Relaxed structures: Fm-3m Al(110) on I4/mmm TiH2(101)

9 cells of Al(110) on 12 of TiH2(101), with [1-10] along [1-5-1]; the film is strained by +0.3% and −0.4% in the plane and +0.2% along its normal. The learned potential PET-MAD placed the film on the substrate, for up to three pairs of terminations. DFT then relaxed up to 6 Å on each side of the interface, with the rest of the substrate held and the rest of the film rigid, and the same atoms of each slab alone.

The interface (Al81H96Ti48), relaxed in r2SCAN+rVV10:
225
Lattice="1.9064 8.1862 0 -12.2918 0 0 0 0 35.84" pbc="T T F"
H -11.78 1.544 7.005
H -8.707 1.544 7.005
H -5.634 1.544 7.005
H -2.561 1.544 7.005
H -10.12 4.272 7.005
H -7.047 4.272 7.005
H -3.974 4.272 7.005
H -0.901 4.272 7.005
H -8.46 7.001 7.005
H -5.388 7.001 7.005
H -2.314 7.001 7.005
H 0.758 7.001 7.005
Ti -10.214 2.461 7.789
Ti -7.141 2.461 7.789
Ti -4.069 2.461 7.789
Ti -0.996 2.461 7.789
Ti -8.555 5.189 7.789
Ti -5.482 5.189 7.789
Ti -2.409 5.189 7.789
Ti 0.664 5.189 7.789
Ti -9.968 7.918 7.789
Ti -6.895 7.918 7.789
Ti -3.822 7.918 7.789
Ti -0.749 7.918 7.789
H -10.335 0.664 8.38
H -7.262 0.664 8.38
H -4.189 0.664 8.38
H -1.116 0.664 8.38
H -8.675 3.393 8.38
H -5.602 3.393 8.38
H -2.529 3.393 8.38
H 0.544 3.393 8.38
H -10.088 6.122 8.38
H -7.015 6.122 8.38
H -3.943 6.122 8.38
H -0.87 6.122 8.38
H -10.28 2.504 9.631
H -7.207 2.504 9.631
H -4.134 2.504 9.631
H -1.061 2.504 9.631
H -8.62 5.233 9.631
H -5.547 5.233 9.631
H -2.474 5.233 9.631
H 0.599 5.233 9.631
H -10.033 7.962 9.631
H -6.96 7.962 9.631
H -3.887 7.962 9.631
H -0.814 7.962 9.631
Ti -10.4 0.712 10.287
Ti -7.327 0.712 10.287
Ti -4.254 0.712 10.287
Ti -1.181 0.712 10.287
Ti -8.74 3.441 10.287
Ti -5.667 3.441 10.287
Ti -2.594 3.441 10.287
Ti 0.479 3.441 10.287
Ti -10.153 6.169 10.287
Ti -7.08 6.169 10.287
Ti -4.007 6.169 10.287
Ti -0.934 6.169 10.287
H -8.86 1.643 10.902
H -5.787 1.643 10.902
H -2.714 1.643 10.902
H 0.359 1.643 10.902
H -10.273 4.372 10.902
H -7.2 4.372 10.902
H -4.127 4.372 10.902
H -1.054 4.372 10.902
H -8.613 7.101 10.902
H -5.54 7.101 10.902
H -2.467 7.101 10.902
H 0.606 7.101 10.902
H -10.492 0.748 12.199
H -7.427 0.744 12.193
H -4.333 0.781 12.181
H -1.253 0.776 12.187
H -8.854 3.465 12.191
H -5.767 3.479 12.185
H -2.661 3.52 12.182
H 0.398 3.503 12.19
H -10.235 6.226 12.196
H -7.19 6.198 12.191
H -4.105 6.227 12.18
H -1.005 6.252 12.189
Ti -8.963 1.662 12.84
Ti -5.889 1.676 12.81
Ti -2.787 1.729 12.793
Ti 0.276 1.71 12.825
Ti -10.377 4.439 12.831
Ti -7.33 4.393 12.809
Ti -4.223 4.426 12.787
Ti -1.117 4.465 12.81
Ti -8.705 7.143 12.847
Ti -5.669 7.135 12.82
Ti -2.568 7.179 12.791
Ti 0.537 7.174 12.83
H -5.765 5.316 13.416
H -2.663 5.369 13.431
H -0.996 8.101 13.419
H -10.469 2.622 13.46
H -7.412 2.584 13.479
H -4.331 2.622 13.451
H -1.237 2.662 13.452
H -8.827 5.342 13.494
H 0.417 5.394 13.528
H -10.208 8.101 13.505
H -7.168 8.055 13.55
H -4.105 8.062 13.453
H -5.91 1.65 14.722
H -2.781 1.831 14.661
H 0.235 1.788 14.737
H -7.389 4.364 14.729
H -4.239 4.433 14.709
H -10.439 4.494 14.735
H -1.141 4.56 14.698
H -5.708 7.103 14.732
H -2.557 7.235 14.695
H -9.01 1.646 14.782
H -8.757 7.154 14.758
H 0.502 7.252 14.759
Ti -2.929 0.088 15.327
Ti -5.835 5.264 15.318
Ti -2.693 5.449 15.319
Ti -12.152 0.004 15.437
Ti -7.456 2.534 15.394
Ti -4.332 2.607 15.353
Ti -10.502 2.702 15.383
Ti -1.28 2.801 15.388
Ti -8.891 5.34 15.44
Ti -4.131 8.006 15.378
Ti 0.348 5.473 15.514
Ti -7.218 7.978 15.542
H -10.581 0.896 15.913
H -5.883 3.475 15.86
H -2.843 3.657 15.948
H -1.175 6.477 15.925
H -7.54 0.754 16
H -4.5 0.809 16.022
H -1.363 0.991 16.009
H -4.277 6.19 16.017
H -10.35 6.386 16.038
H -8.936 3.531 16.066
H 0.291 3.632 16.063
H -7.295 6.16 16.099
Al -10.674 1.344 17.738
Al -2.362 1.85 17.678
Al -6.103 3.54 17.691
Al -10.044 4.054 17.721
Al -1.502 4.553 17.717
Al -5.391 6.254 17.706
Al -9.305 6.797 17.739
Al -6.751 0.801 17.775
Al -0.924 7.327 17.765
Al -0.598 0.282 19.098
Al -8.36 2.368 19.128
Al -3.829 4.021 19.062
Al -7.752 5.073 19.124
Al 0.649 5.713 19.119
Al -3.174 6.758 19.058
Al -7.092 7.819 19.084
Al -4.505 1.315 19.174
Al -0.009 2.974 19.199
Al -6.736 0.445 20.542
Al -10.614 1.306 20.546
Al -2.259 2.148 20.535
Al -6.092 3.192 20.515
Al -10.007 4.034 20.543
Al -1.608 4.875 20.54
Al -5.447 5.905 20.495
Al -9.361 6.765 20.546
Al -0.963 7.613 20.538
Al -0.611 0.369 21.911
Al -4.496 1.302 21.937
Al -8.352 2.235 21.918
Al 0.021 3.099 21.942
Al -3.848 4.023 21.909
Al -7.714 4.962 21.913
Al 0.658 5.82 21.918
Al -3.214 6.745 21.905
Al -7.089 7.684 21.905
Al -6.744 0.386 23.323
Al -10.629 1.295 23.323
Al -2.223 2.205 23.323
Al -6.108 3.114 23.323
Al -9.994 4.024 23.323
Al -1.587 4.934 23.323
Al -5.473 5.843 23.323
Al -9.358 6.753 23.323
Al -0.952 7.662 23.323
Al -0.599 0.383 24.762
Al -4.484 1.293 24.762
Al -8.37 2.202 24.762
Al 0.037 3.112 24.762
Al -3.849 4.021 24.762
Al -7.734 4.931 24.762
Al 0.672 5.841 24.762
Al -3.213 6.75 24.762
Al -7.099 7.66 24.762
Al -6.743 0.382 26.135
Al -10.629 1.291 26.135
Al -2.223 2.201 26.135
Al -6.108 3.11 26.135
Al -9.993 4.02 26.135
Al -1.587 4.929 26.135
Al -5.473 5.839 26.135
Al -9.358 6.749 26.135
Al -0.952 7.658 26.135
Al -0.599 0.374 27.603
Al -4.484 1.284 27.603
Al -8.37 2.194 27.603
Al 0.036 3.103 27.603
Al -3.849 4.013 27.603
Al -7.734 4.922 27.603
Al 0.672 5.832 27.603
Al -3.213 6.742 27.603
Al -7.099 7.651 27.603
Al -6.745 0.373 28.919
Al -10.631 1.282 28.919
Al -2.224 2.192 28.919
Al -6.11 3.101 28.919
Al -9.995 4.011 28.919
Al -1.589 4.92 28.919
Al -5.474 5.83 28.919
Al -9.36 6.74 28.919
Al -0.953 7.649 28.919

The strained slab of Fm-3m Al(110) alone (Al81), relaxed in r2SCAN+rVV10:
81
Lattice="1.9064 8.1862 0 -12.2918 0 0 0 0 25.6" pbc="T T F"
Al -6.748 0.362 7.209
Al -10.634 1.272 7.209
Al -2.228 2.182 7.209
Al -6.113 3.091 7.209
Al -9.998 4.001 7.209
Al -1.592 4.91 7.209
Al -5.478 5.82 7.209
Al -9.363 6.73 7.209
Al -0.957 7.639 7.209
Al -0.603 0.363 8.545
Al -4.488 1.273 8.545
Al -8.373 2.183 8.545
Al 0.033 3.092 8.545
Al -3.852 4.002 8.545
Al -7.738 4.911 8.545
Al 0.668 5.821 8.545
Al -3.217 6.73 8.545
Al -7.103 7.64 8.545
Al -6.748 0.364 9.994
Al -10.634 1.274 9.994
Al -2.227 2.183 9.994
Al -6.113 3.093 9.994
Al -9.998 4.003 9.994
Al -1.592 4.912 9.994
Al -5.477 5.822 9.994
Al -9.363 6.731 9.994
Al -0.957 7.641 9.994
Al -0.602 0.367 11.363
Al -4.487 1.276 11.363
Al -8.373 2.186 11.363
Al 0.033 3.095 11.363
Al -3.852 4.005 11.363
Al -7.737 4.914 11.363
Al 0.669 5.824 11.363
Al -3.217 6.734 11.363
Al -7.102 7.643 11.363
Al -6.747 0.37 12.795
Al -10.633 1.279 12.795
Al -2.227 2.189 12.795
Al -6.112 3.099 12.795
Al -9.997 4.008 12.795
Al -1.591 4.918 12.795
Al -5.476 5.827 12.795
Al -9.362 6.737 12.795
Al -0.956 7.646 12.795
Al -0.603 0.367 14.234
Al -4.488 1.277 14.234
Al -8.373 2.187 14.234
Al 0.033 3.096 14.234
Al -3.852 4.006 14.234
Al -7.738 4.915 14.234
Al 0.669 5.825 14.234
Al -3.217 6.734 14.234
Al -7.102 7.644 14.234
Al -6.747 0.366 15.607
Al -10.633 1.275 15.607
Al -2.226 2.185 15.607
Al -6.112 3.095 15.607
Al -9.997 4.004 15.607
Al -1.591 4.914 15.607
Al -5.476 5.823 15.607
Al -9.362 6.733 15.607
Al -0.955 7.643 15.607
Al -0.603 0.359 17.075
Al -4.488 1.268 17.075
Al -8.373 2.178 17.075
Al 0.033 3.087 17.075
Al -3.853 3.997 17.075
Al -7.738 4.907 17.075
Al 0.668 5.816 17.075
Al -3.217 6.726 17.075
Al -7.103 7.635 17.075
Al -6.749 0.357 18.391
Al -10.634 1.266 18.391
Al -2.228 2.176 18.391
Al -6.114 3.086 18.391
Al -9.999 3.995 18.391
Al -1.593 4.905 18.391
Al -5.478 5.814 18.391
Al -9.364 6.724 18.391
Al -0.957 7.633 18.391
